Relaxed surfaces of Lu2WO6 (P212121)

Miller indices refer to the conventional cell with roughly a = 5.2 Å, b = 8.8 Å, c = 9.8 Å. A slab's termination, or an adsorbate's site, needn't be the most stable one. Unless it was free, the lattice is the bulk crystal's, which may come from another functional.

A (010) slab (16 Lu, 48 O and 8 W atoms), relaxed in r2SCAN:
72
Lattice="5.1359 0 0 0 9.7532 0 0 0 32.5691" pbc="T T F"
O 3.317 1.961 8.076
O 0.475 9.253 8.09
O 3.344 8.09 8.333
O 1.542 4.168 8.593
Lu 2.338 0.217 8.82
O 4.036 4.597 8.802
Lu 2.658 6.152 9.058
O 0.63 6.693 9.21
W 2.866 3.172 9.325
W 4.903 8.3 9.457
O 1.714 1.873 10.111
O 3.875 9.651 10.423
Lu 0.118 4.877 10.565
O 1.183 8.972 10.605
O 3.809 7.06 10.673
O 4.218 2.926 10.751
O 2.243 4.722 10.889
Lu 0.212 1.238 11.576
Lu 2.776 8.481 12.141
O 4.725 5.152 12.652
O 1.541 2.618 12.795
O 1.69 6.652 12.852
O 3.769 0.674 13.043
Lu 2.655 4.571 13.037
O 1.307 0.05 13.251
O 4.271 7.813 13.605
W 0.221 6.372 14.027
W 2.386 1.532 14.096
O 3.49 2.961 14.437
O 1.298 4.914 14.85
Lu 5.063 9.439 14.975
O 3.955 5.571 15.093
O 0.916 1.772 15.287
O 1.021 7.462 15.329
O 3.033 0.326 15.465
Lu 4.947 3.647 15.998
Lu 2.379 6.107 16.571
O 0.465 9.428 17.104
O 3.589 2.291 17.24
O 3.484 7.981 17.282
O 1.387 4.182 17.477
Lu 2.495 0.314 17.594
O 3.866 4.839 17.719
O 0.922 6.792 18.132
W 2.789 3.381 18.542
W 4.953 8.221 18.473
O 1.703 1.94 18.964
O 3.875 9.703 19.318
Lu 0.087 5.182 19.532
O 1.202 9.079 19.526
O 4.258 3.102 19.717
O 4.109 7.135 19.774
O 2.157 4.601 19.917
Lu 0.208 1.272 20.428
Lu 2.78 8.515 20.993
O 4.811 5.031 21.68
O 1.65 6.828 21.818
O 1.241 2.693 21.896
O 3.751 0.782 21.964
Lu 2.686 4.876 22.004
O 1.307 0.102 22.146
O 4.282 7.881 22.458
W 2.335 1.453 23.112
W 0.298 6.581 23.244
O 3.198 3.06 23.359
Lu 0.09 3.601 23.512
Lu 4.906 9.536 23.749
O 1.468 5.156 23.768
O 4.11 5.585 23.976
O 0.776 1.663 24.236
O 3.043 0.5 24.479
O 0.749 7.792 24.493

A (101) slab (24 Lu, 72 O and 12 W atoms), relaxed in r2SCAN:
108
Lattice="8.9382 0 0 0 11.0228 0 0 0 28.8036" pbc="T T F"
O 0.871 9.14 7.712
O 7.587 3.897 8.038
O 7.198 10.54 8.148
O 1.258 3.598 8.313
Lu 7.399 1.668 8.387
O 5.611 6.85 8.634
O 0.453 0.648 8.704
Lu 1.924 7.529 8.657
O 4.205 10.705 8.775
O 3.156 5.733 8.873
Lu 5.639 9.062 8.936
W 8.837 9.926 9.05
O 0.314 6.136 9.068
W 8.816 4.334 9.276
O 7.606 8.509 9.405
Lu 2.998 3.658 9.506
O 5.628 1.824 9.566
O 3.713 8.107 9.796
W 4.624 6.276 10.027
O 8.201 2.569 10.083
O 2.937 1.666 10.236
O 1.06 8.681 10.189
O 4.926 4.452 10.293
W 4.432 0.482 10.372
O 7.772 4.92 10.782
O 5.736 10.146 10.771
O 1.44 3.962 10.881
Lu 8.114 7.079 10.871
O 8.584 10.69 10.86
Lu 0.861 1.457 10.978
O 5.947 6.923 11.236
Lu 6.441 3.157 11.395
O 3.275 10.61 11.627
O 3.472 6.327 11.654
Lu 2.583 8.48 11.789
O 5.252 1.351 12.014
O 0.895 6.866 12.205
Lu 7.059 10.708 12.482
O 7.924 1.839 12.562
O 7.748 8.546 12.689
Lu 2.013 5.049 12.82
O 1.459 1.201 13.054
O 5.728 4.265 13.204
Lu 5.457 6.55 13.335
O 4.15 8.378 13.331
O 3.274 3.212 13.381
Lu 3.627 0.959 13.463
O 1.327 8.996 13.6
O 0.463 3.732 13.817
O 7.598 6.275 13.796
W 0.026 7.651 13.835
O 5.531 10.544 14.113
W 0.075 1.962 14.166
O 3.709 5.608 14.348
O 8.178 0.157 14.456
W 4.544 3.804 14.637
O 1.062 6.244 14.691
O 4.932 2.034 14.987
W 4.495 9.137 14.969
O 3.129 10.514 15.007
O 5.796 7.792 15.203
Lu 8.096 4.807 15.34
O 7.743 2.554 15.423
O 8.619 8.411 15.473
Lu 0.988 10.239 15.469
O 1.259 1.5 15.599
O 5.928 4.565 15.75
Lu 6.482 0.717 15.983
O 3.279 8.242 16.114
O 3.455 3.927 16.242
Lu 2.59 6.08 16.322
O 5.364 9.923 16.599
O 0.783 4.415 16.789
Lu 7.052 8.309 17.015
O 7.941 10.461 17.149
O 7.744 6.178 17.176
Lu 1.972 2.609 17.408
O 1.478 9.865 17.567
Lu 5.33 4.309 17.826
O 5.909 1.804 17.922
O 4.115 6.099 17.944
Lu 3.645 9.71 17.933
O 3.303 0.846 18.022
O 1.267 6.643 18.032
W 8.901 5.284 18.432
O 0.457 1.314 18.511
O 7.407 4.1 18.568
O 5.529 8.107 18.614
O 3.732 3.197 18.72
W 0.155 10.513 18.777
O 8.182 8.682 19.008
O 1.159 3.942 19.238
Lu 7.468 2.108 19.297
O 3.137 8.28 19.399
W 4.347 1.432 19.528
O 4.783 10.652 19.736
W 4.368 6.862 19.754
O 7.625 0.033 19.931
Lu 1.17 7.727 19.868
O 8.674 6.084 20.028
O 4.922 5.118 20.1
Lu 6.393 9.259 20.146
O 1.141 9.939 20.169
Lu 2.93 4.098 20.417
O 5.727 2.168 20.491
O 2.729 6.249 20.655
O 3.118 1.869 20.766
O 5.34 7.648 21.092

A (120) slab (32 Lu, 96 O and 16 W atoms), relaxed in r2SCAN:
144
Lattice="9.7532 0 0 0 13.6162 0 0 0 31.0764" pbc="T T F"
O 1.584 11.211 7.326
O 1.992 4.328 8.737
O 0.032 12.873 8.846
W 1.219 11.516 8.962
O 3.698 6.488 9.337
O 9.448 2.392 9.412
O 9.678 10.108 9.392
O 4.395 3.191 9.502
O 2.692 12.676 9.561
O 2.453 10.043 9.729
W 3.356 4.76 9.773
O 7.074 7.163 9.762
Lu 3.584 1.034 9.907
O 0.04 6.414 9.885
O 5.261 13.176 9.904
Lu 1.081 8.393 10.015
Lu 0.278 4.082 10.247
Lu 9.419 0.636 10.422
O 7.316 1.449 10.843
Lu 5.218 7.238 10.838
Lu 3.836 11.265 10.788
O 7.908 4.74 10.887
O 1.819 1.496 11.024
W 8.274 6.608 11.015
O 7.728 12.495 10.967
Lu 6.147 3.313 11.07
O 4.877 5.093 11.183
O 2.337 4.739 11.269
O 0.764 11.833 11.289
O 9.091 8.405 11.396
O 4.557 9.227 11.437
Lu 8.804 10.622 11.353
W 6.331 13.559 11.385
O 4.841 1.449 11.568
O 1.994 8.201 11.994
O 0.339 3.205 12.285
O 6.871 7.054 12.266
O 5.119 12.335 12.257
O 9.383 6.141 12.626
O 0.014 0.465 12.755
W 1.483 1.782 12.9
O 4.23 7.074 12.942
O 3.109 10.745 12.908
W 3.428 8.849 13.027
Lu 3.713 4.884 13.132
O 7.259 10.733 13.094
O 5.641 3.497 13.165
O 2.596 0.296 13.278
O 6.697 0.435 13.266
O 0.049 10.182 13.337
Lu 1.233 12.136 13.321
O 2.949 2.836 13.369
Lu 0.337 7.96 13.55
Lu 4.598 1.305 13.752
Lu 9.464 4.446 13.943
Lu 5.306 11.289 14.126
O 1.806 5.386 14.305
Lu 6.19 7.218 14.32
O 4.889 9.131 14.29
O 7.898 2.868 14.44
O 7.51 5.396 14.504
O 8.009 8.568 14.55
O 2.347 8.667 14.524
Lu 8.475 0.72 14.57
O 0.694 2.053 14.63
W 8.313 10.423 14.62
O 9.15 12.244 14.747
W 6.448 3.889 14.909
O 4.985 5.265 14.919
O 4.632 13.145 15.009
O 2.039 12.106 15.443
O 5.241 2.515 15.5
O 0.364 7.06 15.577
O 6.916 11.084 15.633
O 9.509 10.046 16.067
O 0.109 4.309 16.157
W 1.571 5.685 16.168
O 4.273 10.947 16.329
O 5.57 7.521 16.447
O 3.132 1.006 16.527
Lu 3.598 8.855 16.507
W 3.437 12.768 16.457
O 7.224 0.907 16.553
O 2.633 4.179 16.572
O 3.021 6.707 16.636
O 0.013 0.443 16.786
Lu 1.314 2.357 16.757
O 6.682 4.188 16.771
Lu 0.429 11.901 16.95
Lu 4.587 5.129 17.133
Lu 9.475 8.27 17.325
Lu 5.213 1.614 17.526
O 7.825 6.739 17.707
O 4.926 13.009 17.739
O 1.82 9.139 17.811
O 7.473 9.278 17.798
Lu 6.109 11.054 17.755
Lu 8.59 4.69 17.944
O 0.764 6.078 17.911
W 8.305 0.726 18.05
O 2.383 12.457 17.983
O 9.106 2.501 18.135
W 6.36 7.792 18.177
O 7.985 12.445 18.168
O 4.891 9.109 18.322
O 4.507 3.433 18.451
O 1.995 2.521 18.81
O 5.215 6.369 18.792
O 0.243 10.856 18.819
O 6.871 1.373 19.083
O 9.718 8.125 19.509
O 9.434 0.347 19.64
O 4.215 1.17 19.68
W 1.454 9.631 19.691
Lu 3.927 12.568 19.723
O 7.213 4.836 19.808
O 5.641 11.358 19.787
O 0 4.481 19.893
Lu 1.271 6.261 20.007
W 3.398 2.966 20.061
O 6.695 8.079 20.053
O 2.852 10.696 20.109
Lu 0.342 2.337 20.239
O 3.031 4.835 20.19
O 2.44 8.125 20.233
Lu 8.713 11.926 20.289
Lu 4.542 8.938 20.654
Lu 5.155 5.493 20.83
Lu 5.958 1.182 21.061
O 4.916 3.16 21.191
Lu 8.46 8.54 21.17
O 0.384 10.014 21.173
O 2.198 2.411 21.315
W 8.233 4.815 21.304
O 7.33 13.148 21.348
O 7.569 10.515 21.516
O 9.272 6.384 21.574
O 8.575 3.086 21.739
O 4.571 7.182 21.665
O 4.802 13.083 21.684
W 6.096 11.675 22.114
O 4.909 10.317 22.23
O 6.869 5.246 22.339
O 6.461 11.979 23.75

A (112) slab (32 Lu, 96 O and 16 W atoms), relaxed in r2SCAN with the first 54 atoms held:
144
Lattice="10.3087 0 0 5.1175 13.2078 0 0 0 28.5154" pbc="T T F"
O 6.941 5.978 11.84
O 3.938 8.259 12.141
O 6.517 1.701 12.221
W 8.974 10.291 12.227
O 4.944 3.889 12.391
Lu 5.677 9.673 12.486
O 8.851 0.337 12.641
Lu 12.062 8.302 12.631
O 9.838 11.873 12.617
O 3.737 1.631 12.696
Lu 4.872 6.168 12.67
Lu 11.907 12.716 12.731
Lu 8.543 2.646 12.95
Lu 8.516 7.21 12.885
O 7.43 11.045 12.997
O 12.316 10.507 13.137
O 1.03 0.222 13.314
O 10.631 6.813 13.328
W 11.488 5.084 13.439
O 2.811 6.153 13.503
W 5.247 2.443 13.589
O 1.905 3.37 13.721
O 6.176 7.853 13.662
Lu 8.263 13.025 13.749
O 9.729 4.437 13.762
O 9.277 9.229 13.775
O 4.491 10.644 14.197
O 5.486 0.649 14.319
O 6.791 3.279 14.27
O 12.804 8.556 14.745
O 7.924 6.326 14.787
O 9.166 1.792 14.921
O 5.145 5.859 14.9
W 13.041 10.381 14.87
O 12.842 12.38 14.861
Lu 15.026 12.871 14.86
O 4.383 2.976 15.129
O 11.688 5.256 15.43
W 6.415 7.288 15.515
O 9.076 11.906 15.51
O 2.385 0.886 15.679
Lu 3.119 6.67 15.774
Lu 9.503 5.3 15.919
O 7.279 8.87 15.905
O 11.41 10.542 15.929
Lu 2.314 3.165 15.958
Lu 9.348 9.713 16.019
O 6.296 11.836 15.984
Lu 5.958 4.207 16.173
Lu 11.102 12.851 16.238
O 4.871 8.042 16.285
O 9.757 7.504 16.425
O 8.073 3.81 16.616
O 13.898 10.427 16.602
O 4.176 3.651 7.465
O 2.593 1.4 8.032
O 13.155 12.325 8.142
O 4.105 7.689 8.334
O 10.469 11.866 8.359
W 2.799 3.127 8.503
O 2.46 5.123 8.48
Lu 4.612 5.621 8.514
O 9.444 8.771 8.654
O 6.663 11.245 8.736
O 9.105 4.775 9.033
O 7.361 1.575 9.117
W 11.757 12.999 9.077
O 7.141 6.971 9.212
Lu 8.262 12.736 9.232
O 11.358 3.243 9.312
Lu 4.572 11.332 9.268
O 6.265 4.551 9.382
Lu 7.561 9.25 9.375
Lu 10.852 9.899 9.493
Lu 9.275 2.604 9.627
O 13.18 9.791 9.562
O 5.03 0.771 9.671
Lu 11.062 5.673 9.744
O 9.828 0.332 9.838
W 3.74 8.165 10.046
O 3.661 3.09 10.091
W 7.745 5.569 10.165
O 5.322 9.238 10.209
Lu 5.882 2.689 10.411
O 12.225 7.567 10.413
O 8.842 10.901 10.368
O 4.31 6.349 10.483
O 12.102 12.176 10.624
O 1.955 0.435 10.922
O 7.99 3.595 11.038
O 9.282 6.375 10.957
O 5.036 11.562 11.43
O 10.483 9.328 11.54
W 0.163 0.171 11.59
O 10.286 2.179 11.607
O 11.702 4.773 11.608
O 7.695 8.91 11.585
Lu 2.149 2.632 11.652
W 8.859 2.074 16.739
O 10.58 3.143 16.771
W 7.799 12.664 16.886
O 7.116 1.461 16.999
O 3.659 4.867 16.955
O 6.732 6.189 17.044
Lu 5.686 9.977 16.961
O 9.611 0.368 17.075
O 8.007 10.814 17.546
O 4.196 0.315 17.58
O 12.275 7.599 17.593
Lu 12.341 9.87 17.958
O 2.669 2.827 18.118
O 10.184 9.401 18.139
O 5.529 3.566 18.187
O 10.085 5.562 18.164
W 10.303 7.384 18.321
O 11.658 11.92 18.255
O 6.858 13.027 18.412
O 9.104 2.36 18.685
Lu 11.009 3.524 18.936
W 3.871 4.326 18.868
O 6.324 9.172 18.85
O 3.78 9.234 18.991
Lu 6.981 6.132 19.194
O 8.635 7.637 19.191
Lu 9.933 0.337 19.335
Lu 6.98 2.492 19.421
O 2.282 5.173 19.404
O 4.774 5.949 19.382
Lu 3.222 1.172 19.54
Lu 8.454 9.999 19.461
Lu 3.08 7.336 19.728
O 7.773 0.413 19.906
O 11.259 7.651 19.874
O 9.406 11.957 19.916
O 7.523 4.408 20.01
W 11.238 12.563 19.956
O 1.094 1.732 20.066
O 5.372 1.082 20.236
O 4.77 11.462 20.175
O 3.922 3.215 20.26
W 5.282 9.736 20.328
O 6.897 9.951 21.112
O 11.779 11.448 21.148
O 4.448 8.446 21.27
